Relaxed structures from a DFT study of a regular Si-O bond near the interface of amorphous SiO2 on amorphous InGaZnO4 (model 2)

They can include metastable forms and reference structures, such as a clean host or a free molecule. Learned potentials proposed many of the starting structures, and made any amorphous part.

A reaction's end (Ga20H3In20NO150Si35Zn20), relaxed in r2SCAN:
249
Lattice="11 0 0 0 11 0 0 0 26.7144" pbc="T T T"
O 6.97 1.438 0.145
In 8.386 5.765 0.085
In 10.978 9.033 0.074
Zn 9.011 1.157 0.231
O 3.508 9.044 0.156
O 7.236 3.938 0.526
Zn 10.715 3.511 0.613
O 6.709 6.896 0.749
O 6.783 9.474 0.906
Zn 5.888 0.166 0.991
O 9.727 10.547 0.993
Ga 2.531 10.518 1.11
Zn 2.641 7.556 1.239
O 9.718 7.813 1.302
Zn 2.338 2.551 1.726
O 3.946 6.241 1.684
O 4.216 0.046 1.792
O 9.521 2.406 1.778
O 1.423 9.175 1.813
O 1.002 4.073 2.012
O 9.064 5.324 2.09
O 1.611 0.85 2.155
In 8.473 9.233 2.274
Zn 10.547 0.729 2.448
Zn 10.689 6.558 2.357
In 7.88 3.435 2.583
In 5.706 6.661 2.592
O 3.527 3.334 2.947
O 1.473 6.836 2.937
In 2.827 5.247 3.187
O 6.587 1.999 3.355
O 7.453 7.642 3.459
Ga 4.548 10.263 3.463
O 8.921 10.82 3.546
O 6.736 5.067 3.642
Ga 1.608 8.593 3.639
O 3.513 8.759 3.703
O 6.35 10.19 3.748
In 0.046 3.619 3.798
Ga 8.473 5.983 3.835
Zn 4.803 2.403 4.01
O 0.142 1.645 4.238
Zn 1.9 0.839 4.265
Ga 7.339 0.671 4.436
O 9.127 4.073 4.4
O 4.426 6.266 4.411
O 10.051 6.737 4.418
O 3.843 0.635 4.479
O 0.895 10.022 4.614
O 1.529 4.651 5.066
Zn 6.866 8.686 5.114
Zn 10.073 0.11 5.152
Ga 5.713 5.15 5.332
Ga 3.698 7.723 5.449
O 1.771 7.786 5.538
O 8.616 1.351 5.65
O 4.549 3.651 5.583
O 5.011 9.021 5.956
Ga 2.751 3.632 6.129
In 0.228 6.344 6.112
O 6.64 6.739 6.13
O 8.279 9.574 6.112
O 6.164 0.968 6.212
O 2.34 1.815 6.264
In 9.005 3.254 6.409
O 7.017 4.233 6.413
In 4.28 0.092 6.496
Ga 1.065 9.492 6.46
O 10.971 10.988 6.932
O 3.962 6.671 7.015
O 9.522 5.322 7.119
O 2.671 9.895 7.244
Zn 7.845 0.394 7.291
Zn 6.127 2.685 7.254
Ga 7.709 5.8 7.341
Ga 0.877 1.503 7.408
O 10.866 3.034 7.393
O 10.842 8.331 7.437
Zn 5.546 7.753 7.477
Ga 9.025 8.842 7.587
O 2.787 4.143 7.883
O 8.02 2.277 8.13
O 1.027 6.098 8.158
Ga 2.939 5.983 8.357
O 8.179 7.412 8.392
O 4.406 0.624 8.55
Zn 10.94 4.529 8.633
O 8.363 10.134 8.795
Zn 3.316 2.561 8.885
O 5.373 3.071 8.982
O 1.653 1.484 9.084
O 7.176 5.239 9.082
O 5.404 8.722 9.051
In 3.534 9.706 9.145
Ga 0.64 7.822 9.214
O 2.551 7.737 9.477
Ga 8.571 2.704 9.815
O 4.134 5.744 9.815
Ga 8.696 6.167 9.846
Ga 5.629 4.638 9.921
O 0.493 9.585 10.024
Zn 9.828 10.591 10.021
O 9.947 1.527 10.162
O 9.49 4.384 10.153
O 10.322 7.067 10.246
In 7.044 8.91 10.28
In 5.232 1.33 10.396
Ga 0.674 2.05 10.51
O 3.701 2.697 10.864
O 1.062 3.842 10.885
O 3.521 10.683 10.996
O 7.315 2.154 11.09
Ga 3.722 7.064 11.128
O 7.88 7.104 11.223
O 6.102 10.611 11.255
O 8.742 9.729 11.53
Ga 2.774 3.969 11.718
O 5.896 4.757 11.744
In 1.594 10.179 11.688
O 5.33 7.865 11.838
Zn 10.615 4.725 11.912
O 0.892 1.128 12.072
O 2.749 8.358 12.12
O 2.976 5.736 12.301
In 9.653 7.947 12.268
In 7.615 0.383 12.414
Zn 6.858 3.38 12.664
In 4.458 9.683 12.66
In 6.64 6.417 12.821
O 10.815 6.333 12.876
Zn 1.484 7.201 13.061
O 0.391 9.06 13.351
O 6.198 1.815 13.51
O 2.581 3.447 13.473
O 8.039 4.725 13.529
O 10.362 3.516 13.673
O 2.51 10.543 13.706
O 8.944 0.778 13.834
In 0.972 2.124 13.864
O 8.194 7.546 13.871
O 5.772 10.4 14.105
O 5.161 6.317 14.425
In 3.191 5.159 14.475
Si 1.22 9.958 14.463
Si 9.127 4.105 14.576
Si 5.724 0.89 14.759
O 0.176 0.155 14.86
O 2.29 7.035 14.885
Si 9.548 0.022 15.088
O 4.244 1.286 15.278
O 8.998 9.529 15.293
O 8.276 3.038 15.447
Si 8.226 8.12 15.381
O 1.77 2.228 15.722
H 0.699 5.292 15.684
O 9.756 5.058 15.767
Si 5.331 7.237 15.773
O 6.688 8.07 15.882
O 4.199 8.393 15.907
O 1.607 9.296 15.885
O 6.695 1.07 16.065
Si 3.3 2.239 16.136
O 4.062 3.786 16.117
N 1.553 4.911 16.079
Si 2.622 8.064 16.082
H 1.347 3.949 16.34
O 9.288 0.819 16.467
Si 8.047 1.847 16.506
O 8.989 7.327 16.562
H 1.742 5.444 16.922
O 5.125 6.117 16.943
Si 9.358 5.873 17.123
Si 4.717 4.622 17.395
O 2.443 7.527 17.596
O 3.244 1.868 17.702
O 5.954 3.797 17.948
O 8.178 5.118 17.927
O 8.077 2.435 18.013
O 10.555 6.094 18.197
O 0.794 0.708 18.406
Si 7.45 3.814 18.557
O 3.626 4.747 18.566
Si 2.065 1.696 18.787
O 1.421 3.119 19.231
Si 2.569 7.874 19.18
O 9.888 9.713 19.262
O 3.001 9.399 19.474
Si 10.881 10.991 19.557
Si 10.864 6.487 19.753
O 1.15 7.455 19.812
O 3.677 6.97 19.907
O 2.908 1.025 20
Si 3.822 5.379 20.06
O 7.456 3.843 20.169
O 9.952 1.088 20.329
O 0.144 5.074 20.518
O 9.701 7.376 20.466
Si 2.569 10.546 20.549
Si 1.291 3.924 20.637
O 5.292 5.17 20.62
Si 9.302 8.946 20.618
O 0.972 10.445 20.638
O 2.69 4.683 20.971
O 7.709 9.015 20.972
Si 6.511 4.431 21.358
Si 9.409 0.562 21.775
O 1.035 2.804 21.771
O 9.831 9.949 21.839
O 7.786 0.517 21.864
O 3.193 10.417 22.003
O 5.863 3.246 22.241
Si 7.25 9.998 22.216
O 7.305 5.49 22.252
O 5.659 9.869 22.312
O 10.049 1.5 22.917
Si 4.411 10.595 23.028
Si 0.473 2.243 23.171
O 4.866 1.104 23.357
O 9.594 4.985 23.39
O 8.798 7.404 23.368
Si 8.236 5.881 23.517
Si 5.298 2.63 23.606
O 7.845 9.738 23.711
O 1.384 1.205 24.034
O 3.943 3.362 24.174
O 0.463 3.481 24.191
O 0.917 6.007 24.276
Si 8.863 8.664 24.389
O 3.918 9.925 24.401
Si 10.758 4.888 24.483
O 6.451 2.813 24.743
O 3.186 7.365 24.799
O 10.303 9.162 24.843
O 7.535 5.632 24.92
Si 2.033 6.38 25.39
Si 3.99 8.655 25.386
O 5.566 8.289 25.464
Si 1.2 1.266 25.661
Si 3.453 3.528 25.708
O 8.149 8.179 25.792
O 2.744 4.966 25.899
O 10.215 4.893 26.033
O 10.777 1.835 26.185
O 2.37 2.369 26.248
O 1.526 10.807 26.268
Si 6.359 2.9 26.366
O 1.28 7.144 26.598
Si 6.728 8.24 26.555
O 4.754 3.182 26.658

A reaction's end (Ga20H3In20NO150Si35Zn20), relaxed in r2SCAN:
249
Lattice="11 0 0 0 11 0 0 0 26.7144" pbc="T T T"
In 8.472 5.837 0.121
In 0.027 9.06 0.054
O 3.543 9.08 0.134
Zn 9.067 1.188 0.236
O 7.03 1.494 0.212
Zn 10.774 3.532 0.608
O 7.268 4.013 0.58
O 6.751 6.95 0.741
O 6.828 9.525 0.907
Zn 5.937 0.217 1.035
O 9.782 10.569 0.99
Ga 2.569 10.551 1.091
Zn 2.687 7.595 1.232
O 9.751 7.82 1.268
Zn 2.388 2.574 1.731
O 3.984 6.271 1.678
O 4.247 0.072 1.796
O 9.574 2.446 1.783
O 1.461 9.206 1.797
O 1.053 4.099 2.016
O 1.651 0.877 2.149
O 9.124 5.358 2.113
In 8.518 9.26 2.257
Zn 10.593 0.757 2.444
Zn 10.731 6.597 2.365
In 7.924 3.467 2.597
In 5.746 6.689 2.578
O 1.512 6.872 2.931
O 3.562 3.359 2.969
In 2.857 5.276 3.175
O 6.618 2.038 3.36
O 7.491 7.679 3.444
Ga 4.572 10.294 3.473
O 8.946 10.861 3.523
O 6.774 5.109 3.647
Ga 1.642 8.628 3.63
O 3.544 8.785 3.697
O 6.376 10.23 3.75
In 0.076 3.646 3.793
Ga 8.509 6.027 3.841
Zn 4.836 2.425 4.037
O 0.166 1.671 4.232
Zn 1.935 0.875 4.263
Ga 7.375 0.703 4.424
O 9.162 4.117 4.41
O 4.448 6.298 4.41
O 10.082 6.79 4.424
O 3.88 0.657 4.499
O 0.927 10.054 4.599
Zn 10.08 0.132 5.137
O 1.549 4.7 5.06
Zn 6.889 8.716 5.101
Ga 5.737 5.192 5.325
Ga 3.722 7.755 5.447
O 1.798 7.821 5.538
O 8.634 1.398 5.643
O 4.579 3.689 5.595
O 5.032 9.06 5.949
Ga 2.773 3.674 6.104
In 0.247 6.382 6.123
O 6.647 6.799 6.119
O 8.322 9.615 6.058
O 6.17 1.026 6.245
O 2.347 1.864 6.202
In 9.016 3.317 6.411
O 7.022 4.289 6.426
Ga 1.093 9.528 6.446
In 4.319 0.11 6.528
O 10.988 0.022 6.906
O 3.979 6.726 7.035
O 9.529 5.395 7.138
Zn 7.853 0.466 7.281
Ga 0.881 1.561 7.331
Zn 6.119 2.751 7.307
Ga 7.712 5.865 7.331
O 2.694 9.924 7.251
O 10.898 3.115 7.365
O 10.864 8.366 7.421
Zn 5.554 7.819 7.491
Ga 9.048 8.889 7.541
O 2.828 4.159 7.867
O 7.993 2.362 8.101
O 1.075 6.156 8.181
Ga 2.973 5.988 8.356
O 8.154 7.503 8.38
O 4.418 0.67 8.613
Zn 0.01 4.561 8.69
O 8.387 10.198 8.738
Zn 3.368 2.568 8.858
O 1.707 1.486 8.977
O 5.39 8.818 9.05
O 5.413 3.078 9.096
O 7.136 5.342 9.07
Ga 0.655 7.865 9.218
In 3.49 9.787 9.183
O 2.575 7.798 9.58
Ga 8.581 2.769 9.77
O 4.105 5.759 9.841
Ga 8.68 6.237 9.827
O 9.964 1.574 9.891
Ga 5.627 4.703 9.941
Zn 9.912 10.63 9.919
O 0.58 9.638 9.975
O 9.438 4.452 10.134
O 10.285 7.16 10.21
In 7.088 9.001 10.193
Ga 0.67 2.071 10.334
In 5.145 1.357 10.562
O 0.987 3.898 10.677
O 3.577 2.711 10.878
O 7.457 2.197 11.145
Ga 3.639 7.128 11.143
O 3.481 10.713 11.081
O 7.845 7.181 11.212
O 6.125 10.623 11.309
O 8.809 9.807 11.436
Ga 2.629 4.028 11.642
O 5.927 4.787 11.758
O 5.276 7.856 11.82
In 1.536 10.174 11.769
O 0.662 1.098 11.858
Zn 10.547 4.663 11.892
In 7.749 0.451 12.314
O 2.939 5.771 12.27
In 9.599 7.955 12.264
O 2.7 8.409 12.319
In 4.508 9.65 12.626
Zn 6.88 3.409 12.694
O 10.749 6.296 12.797
In 6.627 6.446 12.82
O 5.934 1.832 13.225
Zn 1.388 7.167 13.172
O 0.186 9.019 13.303
O 10.177 3.34 13.449
O 2.225 3.585 13.378
In 0.863 1.982 13.678
O 7.965 4.688 13.707
O 1.885 10.88 13.81
O 8.149 7.525 13.908
O 8.033 10.963 14.21
O 5.023 10.639 14.291
In 3.303 5.151 14.353
O 5.095 6.395 14.381
Si 0.743 9.996 14.517
Si 5.258 1.189 14.565
Si 9.175 3.997 14.571
O 3.877 1.992 14.953
O 2.035 6.756 15.028
O 10.542 10.995 14.96
Si 9.019 10.645 15.412
O 8.462 2.842 15.478
Si 8.074 7.845 15.5
O 1.203 1.97 15.643
O 3.898 8.468 15.582
O 10.04 4.891 15.672
Si 5.134 7.432 15.661
O 6.516 8.226 15.759
O 9.032 9.087 15.847
O 1.292 9.159 15.778
O 6.192 1.546 15.879
Si 2.69 2.383 15.978
Si 2.389 8.004 16.011
O 5.256 4.112 16.145
N 2.529 4.16 16.128
H 1.532 4.37 16.072
H 5.486 3.164 16.202
Si 7.67 1.857 16.484
O 8.452 6.661 16.545
O 8.561 0.528 16.693
H 2.842 4.511 17.031
O 4.898 6.516 16.968
Si 9.585 5.622 17.069
O 3.051 1.82 17.44
Si 5.252 5.04 17.476
O 2.432 7.68 17.583
O 7.401 2.518 17.941
O 10.688 6.394 17.996
O 9.095 4.486 18.121
O 6.647 5.045 18.234
O 0.746 0.647 18.336
O 4.099 4.584 18.531
Si 2.016 1.645 18.656
Si 7.706 3.915 18.693
O 1.408 3.078 19.116
Si 2.653 7.873 19.169
O 9.912 9.683 19.25
Si 10.902 10.954 19.538
Si 10.943 6.556 19.621
O 3.149 9.351 19.584
O 3.759 6.863 19.747
O 2.955 1.007 19.808
O 1.242 7.482 19.842
Si 3.959 5.292 20.008
O 9.983 1.07 20.295
O 7.579 3.788 20.294
O 0.184 5.09 20.302
O 9.754 7.361 20.403
Si 1.294 3.916 20.501
Si 2.643 10.584 20.509
Si 9.335 8.92 20.607
O 1.043 10.457 20.591
O 2.726 4.622 20.788
O 5.324 5.139 20.8
O 7.746 8.988 20.979
Si 6.592 4.4 21.445
Si 9.448 0.553 21.748
O 1.026 2.857 21.699
O 7.826 0.508 21.825
O 9.881 9.94 21.811
O 3.26 10.656 21.973
Si 7.278 10 22.196
O 5.985 3.177 22.303
O 7.352 5.496 22.32
O 5.682 9.889 22.286
O 10.095 1.505 22.877
Si 4.46 10.636 23.031
Si 0.51 2.271 23.117
O 9.658 5.024 23.394
O 8.854 7.441 23.372
O 4.996 1.078 23.512
Si 8.305 5.917 23.551
Si 5.398 2.624 23.68
O 7.878 9.767 23.692
O 1.423 1.239 23.997
O 4.028 3.369 24.199
O 0.509 3.496 24.154
O 0.988 6.016 24.276
O 3.889 9.883 24.326
Si 8.906 8.71 24.38
Si 10.822 4.904 24.482
O 6.539 2.874 24.812
O 3.267 7.341 24.82
O 10.347 9.215 24.829
O 7.626 5.684 24.967
Si 2.092 6.382 25.401
Si 4.029 8.67 25.369
O 5.618 8.365 25.452
Si 1.24 1.293 25.627
Si 3.51 3.535 25.723
O 8.194 8.248 25.789
O 2.787 4.964 25.918
O 10.284 4.911 26.034
O 10.821 1.863 26.168
O 2.418 2.376 26.235
O 1.564 10.836 26.245
Si 6.413 2.952 26.429
Si 6.773 8.296 26.548
O 1.33 7.165 26.593
O 4.796 3.198 26.696

A reaction's end (Ga20H3In20NO150Si35Zn20), relaxed in HSE06:
249
Lattice="11 0 0 0 11 0 0 0 26.7144" pbc="T T T"
In 8.33 5.672 0.046
O 6.933 1.393 0.116
In 10.983 9.043 0.084
O 3.518 9.061 0.13
Zn 8.995 1.146 0.202
O 7.211 3.884 0.519
Zn 10.693 3.508 0.618
O 6.722 6.859 0.741
Zn 5.864 0.09 0.933
O 6.803 9.429 0.91
O 9.731 10.557 0.984
Ga 2.533 10.538 1.107
Zn 2.664 7.575 1.227
O 9.771 7.867 1.358
O 9.476 2.393 1.737
Zn 2.318 2.588 1.732
O 3.973 6.274 1.708
O 4.219 0.029 1.794
O 1.45 9.186 1.807
O 0.96 4.083 2.026
O 1.622 0.871 2.148
O 9.04 5.329 2.052
Zn 10.713 6.54 2.333
In 8.498 9.243 2.277
Zn 10.541 0.76 2.428
In 7.888 3.43 2.592
In 5.734 6.666 2.597
O 1.497 6.847 2.935
O 3.502 3.367 2.964
In 2.859 5.287 3.206
O 6.59 2.033 3.389
O 7.462 7.65 3.456
Ga 4.546 10.284 3.477
O 8.913 10.827 3.542
O 6.751 5.082 3.645
Ga 1.621 8.605 3.635
O 3.516 8.783 3.728
In 0.079 3.645 3.842
Ga 8.486 5.989 3.801
O 6.342 10.206 3.768
Zn 4.791 2.426 4.016
O 0.141 1.665 4.212
Zn 1.896 0.844 4.263
Ga 7.339 0.681 4.433
O 9.14 4.064 4.373
O 4.442 6.291 4.419
O 10.071 6.7 4.398
O 3.844 0.649 4.498
O 0.901 10.028 4.609
Zn 10.08 0.134 5.141
O 1.54 4.679 5.077
Zn 6.869 8.698 5.117
Ga 5.728 5.167 5.332
Ga 3.701 7.743 5.457
O 1.77 7.805 5.538
O 8.61 1.355 5.647
O 4.551 3.688 5.58
O 5.016 9.032 5.972
Ga 2.763 3.663 6.139
In 0.235 6.372 6.104
O 6.632 6.738 6.144
O 8.28 9.577 6.124
O 6.161 0.978 6.235
O 2.33 1.859 6.258
In 8.99 3.258 6.386
O 7.028 4.237 6.412
In 4.297 0.091 6.508
Ga 1.077 9.514 6.458
O 10.993 0.014 6.915
O 3.942 6.704 7.026
O 9.521 5.333 7.084
O 2.682 9.911 7.249
Zn 7.847 0.396 7.289
Zn 6.142 2.697 7.273
Ga 7.715 5.804 7.339
Ga 0.877 1.536 7.399
O 10.843 3.047 7.364
O 10.848 8.36 7.439
Zn 5.538 7.757 7.489
Ga 9.027 8.845 7.592
O 2.797 4.175 7.889
O 8.031 2.288 8.133
O 1.012 6.114 8.146
Ga 2.925 6.013 8.367
O 8.191 7.409 8.378
O 4.4 0.624 8.562
Zn 10.886 4.561 8.579
O 8.364 10.129 8.801
Zn 3.304 2.594 8.904
O 5.372 3.083 8.995
O 1.634 1.534 9.08
O 7.164 5.263 9.079
O 5.409 8.73 9.067
In 3.541 9.701 9.146
Ga 0.627 7.84 9.217
O 2.532 7.748 9.475
Ga 8.574 2.71 9.818
O 4.13 5.767 9.823
Ga 8.678 6.189 9.848
Ga 5.623 4.658 9.924
O 0.482 9.594 10.046
Zn 9.818 10.598 10.037
O 9.482 4.4 10.137
O 9.943 1.536 10.185
O 10.3 7.092 10.24
In 7.039 8.94 10.287
In 5.228 1.338 10.386
Ga 0.669 2.05 10.53
O 3.717 2.706 10.878
O 1.06 3.823 10.945
O 3.505 10.659 10.995
O 7.317 2.159 11.092
Ga 3.715 7.054 11.157
O 7.857 7.128 11.221
O 6.094 10.633 11.254
O 8.719 9.736 11.539
Ga 2.77 3.95 11.749
O 5.913 4.775 11.742
In 1.588 10.171 11.698
Zn 10.607 4.727 11.918
O 5.309 7.867 11.867
O 0.901 1.121 12.086
O 2.733 8.348 12.123
O 2.978 5.719 12.32
In 9.63 7.954 12.265
In 7.602 0.398 12.414
Zn 6.85 3.385 12.668
In 4.44 9.682 12.655
In 6.628 6.428 12.826
O 10.795 6.352 12.854
Zn 1.466 7.207 13.083
O 0.382 9.061 13.354
O 6.203 1.81 13.516
O 2.591 3.439 13.502
O 8.034 4.707 13.557
O 10.357 3.501 13.683
O 2.499 10.529 13.709
O 8.918 0.724 13.852
In 0.974 2.124 13.871
O 8.181 7.539 13.871
O 5.732 10.404 14.097
O 5.159 6.307 14.439
In 3.188 5.159 14.484
Si 1.21 9.952 14.466
Si 9.124 4.081 14.59
Si 5.711 0.886 14.755
O 0.165 0.144 14.869
O 2.29 7.03 14.892
Si 9.54 10.987 15.102
O 4.241 1.305 15.273
O 9.02 9.485 15.312
Si 8.218 8.096 15.386
O 8.292 3.002 15.46
O 1.767 2.225 15.728
H 0.688 5.27 15.677
O 9.759 5.03 15.778
Si 5.329 7.228 15.783
O 6.679 8.07 15.878
O 4.197 8.379 15.92
O 1.606 9.287 15.883
O 6.682 1.05 16.06
Si 3.295 2.243 16.141
O 4.049 3.791 16.13
N 1.549 4.901 16.063
Si 2.62 8.059 16.085
H 1.363 3.933 16.311
O 9.266 0.774 16.481
Si 8.037 1.812 16.509
O 8.956 7.283 16.564
H 1.732 5.427 16.909
O 5.137 6.108 16.95
Si 9.353 5.842 17.13
Si 4.72 4.618 17.402
O 2.439 7.518 17.594
O 3.245 1.861 17.701
O 5.953 3.785 17.94
O 8.19 5.074 17.939
O 8.054 2.396 18.016
O 10.546 6.089 18.198
O 0.805 0.707 18.414
Si 7.443 3.781 18.557
O 3.638 4.749 18.576
Si 2.077 1.688 18.794
O 1.441 3.109 19.244
Si 2.571 7.866 19.174
O 9.904 9.712 19.259
O 3.001 9.39 19.459
Si 10.894 10.987 19.56
Si 10.869 6.482 19.749
O 1.155 7.445 19.803
O 3.679 6.97 19.907
O 2.925 1.009 19.996
Si 3.827 5.383 20.066
O 7.439 3.813 20.165
O 9.963 1.081 20.326
O 0.155 5.071 20.509
O 9.716 7.378 20.463
Si 2.581 10.532 20.539
Si 1.302 3.926 20.64
O 5.296 5.176 20.625
Si 9.318 8.946 20.61
O 0.985 10.442 20.637
O 2.696 4.689 20.974
O 7.728 9.014 20.962
Si 6.51 4.423 21.351
Si 9.423 0.558 21.77
O 1.042 2.816 21.778
O 9.844 9.947 21.83
O 7.804 0.509 21.867
O 3.216 10.387 21.984
O 5.86 3.251 22.242
O 7.325 5.482 22.223
Si 7.277 9.989 22.213
O 5.687 9.866 22.302
O 10.059 1.499 22.908
Si 4.431 10.582 23.005
Si 0.474 2.248 23.17
O 4.86 1.098 23.325
O 9.599 4.984 23.387
O 8.802 7.391 23.366
Si 8.239 5.871 23.497
Si 5.288 2.619 23.592
O 7.867 9.722 23.707
O 1.383 1.213 24.033
O 3.935 3.347 24.162
O 0.455 3.481 24.191
O 0.919 6.001 24.282
Si 8.874 8.643 24.392
O 3.955 9.911 24.379
Si 10.757 4.888 24.483
O 6.433 2.788 24.735
O 3.194 7.366 24.784
O 7.513 5.609 24.882
O 10.307 9.138 24.859
Si 2.044 6.383 25.381
Si 4.006 8.648 25.372
O 5.576 8.269 25.476
Si 1.196 1.28 25.657
Si 3.448 3.526 25.691
O 8.159 8.146 25.787
O 2.767 4.974 25.882
O 10.197 4.891 26.024
O 10.773 1.839 26.175
O 2.354 2.391 26.24
O 1.533 10.828 26.266
Si 6.332 2.855 26.355
O 4.737 3.162 26.643
O 1.303 7.146 26.592
Si 6.747 8.203 26.553

A reaction's end (Ga20H3In20NO150Si35Zn20), relaxed in HSE06:
249
Lattice="11 0 0 0 11 0 0 0 26.7144" pbc="T T T"
In 8.407 5.732 0.079
In 0.028 9.074 0.069
O 3.553 9.096 0.108
Zn 9.049 1.181 0.204
O 6.989 1.448 0.181
Zn 10.754 3.53 0.611
O 7.242 3.955 0.572
O 6.764 6.907 0.735
O 6.842 9.473 0.91
Zn 5.909 0.136 0.967
O 9.782 10.586 0.981
Ga 2.569 10.573 1.087
Zn 2.704 7.614 1.216
O 9.8 7.884 1.328
O 9.527 2.436 1.739
Zn 2.368 2.613 1.735
O 4.006 6.306 1.703
O 4.249 0.055 1.797
O 1.488 9.219 1.791
O 1.012 4.109 2.029
O 1.663 0.9 2.142
O 9.097 5.366 2.072
Zn 10.746 6.585 2.344
In 8.539 9.271 2.259
Zn 10.586 0.791 2.42
In 7.931 3.462 2.605
In 5.769 6.696 2.584
O 1.529 6.885 2.927
O 3.538 3.395 2.98
In 2.883 5.317 3.191
O 6.621 2.07 3.394
O 7.494 7.687 3.441
Ga 4.568 10.314 3.484
O 8.935 10.865 3.52
O 6.785 5.122 3.647
Ga 1.655 8.639 3.625
O 3.546 8.808 3.725
In 0.105 3.671 3.836
Ga 8.518 6.033 3.808
O 6.365 10.244 3.77
Zn 4.822 2.446 4.038
O 0.157 1.69 4.2
Zn 1.927 0.882 4.263
Ga 7.375 0.711 4.417
O 9.172 4.108 4.384
O 4.459 6.319 4.42
O 10.095 6.753 4.408
O 3.88 0.67 4.518
O 0.933 10.059 4.594
Zn 10.085 0.154 5.125
O 1.554 4.729 5.068
Zn 6.892 8.726 5.106
Ga 5.751 5.204 5.324
O 1.793 7.836 5.538
Ga 3.722 7.77 5.459
O 8.625 1.402 5.64
O 4.579 3.722 5.587
O 5.038 9.064 5.967
Ga 2.781 3.703 6.105
In 0.249 6.411 6.118
O 6.64 6.792 6.132
O 8.322 9.617 6.073
O 2.32 1.91 6.18
O 6.166 1.03 6.27
In 9 3.318 6.391
O 7.032 4.29 6.425
Ga 1.1 9.547 6.444
In 4.338 0.097 6.535
O 0.006 0.045 6.886
O 9.53 5.404 7.112
O 3.954 6.76 7.052
Zn 7.858 0.465 7.279
Ga 0.876 1.591 7.321
Zn 6.136 2.754 7.321
O 10.868 3.124 7.345
Ga 7.716 5.864 7.332
O 2.701 9.935 7.255
O 10.867 8.389 7.425
Zn 5.55 7.815 7.504
Ga 9.05 8.89 7.549
O 2.837 4.187 7.862
O 8.005 2.368 8.106
O 1.058 6.169 8.177
Ga 2.957 6.008 8.367
O 8.16 7.497 8.367
O 4.403 0.666 8.614
Zn 10.94 4.595 8.642
O 8.388 10.19 8.747
Zn 3.353 2.601 8.868
O 1.69 1.535 8.967
O 5.411 3.086 9.102
O 7.118 5.363 9.068
O 5.398 8.824 9.064
Ga 0.638 7.876 9.226
In 3.499 9.773 9.179
O 2.556 7.803 9.589
Ga 8.578 2.768 9.78
O 4.095 5.772 9.85
Ga 8.653 6.257 9.835
O 9.961 1.582 9.918
Ga 5.616 4.714 9.944
O 0.554 9.638 10
Zn 9.891 10.641 9.953
O 9.423 4.466 10.121
O 10.258 7.179 10.206
In 7.087 9.036 10.198
Ga 0.665 2.082 10.344
In 5.127 1.352 10.53
O 0.983 3.891 10.724
O 3.596 2.724 10.882
O 3.463 10.69 11.069
O 7.459 2.196 11.155
Ga 3.615 7.123 11.162
O 7.819 7.213 11.21
O 6.1 10.645 11.302
O 8.769 9.824 11.458
Ga 2.624 4.014 11.664
O 5.945 4.805 11.755
In 1.525 10.172 11.771
O 0.692 1.107 11.864
Zn 10.536 4.669 11.899
O 5.24 7.858 11.85
In 7.698 0.459 12.342
O 2.93 5.758 12.284
In 9.575 7.97 12.266
O 2.677 8.408 12.323
In 4.479 9.654 12.622
Zn 6.878 3.417 12.696
O 10.725 6.319 12.778
In 6.604 6.464 12.817
Zn 1.362 7.173 13.19
O 5.964 1.829 13.262
O 0.166 9.023 13.305
O 2.262 3.561 13.4
O 10.194 3.339 13.467
In 0.874 1.985 13.681
O 7.978 4.67 13.721
O 1.875 10.866 13.806
O 8.126 7.518 13.907
O 8.056 10.972 14.217
O 5.04 10.629 14.272
In 3.291 5.148 14.364
O 5.091 6.367 14.395
Si 0.738 9.987 14.518
Si 5.277 1.17 14.583
Si 9.179 3.979 14.583
O 3.894 1.96 14.972
O 2.035 6.746 15.031
O 10.548 10.977 14.989
Si 9.023 10.634 15.423
O 8.47 2.82 15.487
Si 8.067 7.83 15.501
O 1.224 1.954 15.636
O 3.903 8.444 15.587
O 10.041 4.871 15.686
Si 5.132 7.404 15.671
O 6.511 8.194 15.776
O 1.301 9.143 15.767
O 9.018 9.075 15.842
O 6.201 1.519 15.903
Si 2.705 2.365 15.981
Si 2.393 7.992 16.01
N 2.544 4.142 16.134
H 1.546 4.341 16.09
H 5.494 3.137 16.233
O 5.261 4.079 16.172
Si 7.681 1.838 16.494
O 8.464 6.651 16.539
O 8.568 0.51 16.707
H 2.863 4.482 17.036
O 4.891 6.488 16.973
Si 9.586 5.612 17.074
O 3.053 1.811 17.449
Si 5.253 5.019 17.489
O 2.43 7.669 17.579
O 7.416 2.507 17.946
O 10.686 6.384 18
O 9.094 4.484 18.129
O 6.649 5.032 18.239
O 0.755 0.648 18.345
O 4.103 4.574 18.547
Si 2.027 1.639 18.667
Si 7.71 3.905 18.694
O 1.426 3.069 19.132
Si 2.657 7.863 19.16
O 9.921 9.684 19.246
Si 10.912 10.949 19.539
Si 10.95 6.55 19.618
O 3.152 9.342 19.563
O 3.762 6.859 19.743
O 2.964 0.992 19.812
O 1.25 7.472 19.835
Si 3.961 5.293 20.015
O 9.994 1.063 20.296
O 7.575 3.776 20.291
O 0.194 5.087 20.298
O 9.77 7.364 20.399
Si 1.303 3.918 20.506
Si 2.651 10.565 20.499
Si 9.349 8.919 20.598
O 1.053 10.443 20.584
O 2.73 4.627 20.797
O 5.325 5.145 20.805
O 7.763 8.984 20.972
Si 6.597 4.405 21.434
Si 9.462 0.547 21.745
O 1.028 2.867 21.705
O 7.843 0.498 21.829
O 9.892 9.937 21.803
O 3.271 10.607 21.96
Si 7.302 9.989 22.193
O 5.994 3.195 22.305
O 7.372 5.51 22.282
O 5.708 9.886 22.273
O 10.102 1.502 22.87
Si 4.478 10.624 23.005
Si 0.51 2.277 23.116
O 9.656 5.02 23.389
O 8.869 7.43 23.375
O 4.983 1.083 23.458
Si 8.306 5.912 23.527
Si 5.388 2.62 23.66
O 7.894 9.748 23.69
O 1.422 1.249 23.994
O 4.022 3.362 24.182
O 0.499 3.499 24.152
O 0.983 6.013 24.279
O 3.94 9.883 24.317
Si 8.917 8.692 24.386
Si 10.816 4.905 24.479
O 6.52 2.844 24.803
O 3.262 7.355 24.795
O 10.347 9.202 24.849
O 7.597 5.663 24.923
Si 2.097 6.392 25.386
Si 4.044 8.665 25.356
O 5.623 8.329 25.465
Si 1.236 1.31 25.621
Si 3.503 3.541 25.701
O 8.204 8.211 25.786
O 2.81 4.982 25.894
O 10.261 4.91 26.022
O 10.817 1.87 26.156
O 2.401 2.405 26.223
O 1.572 10.861 26.243
Si 6.383 2.905 26.416
Si 6.788 8.252 26.547
O 1.348 7.17 26.583
O 4.777 3.183 26.678
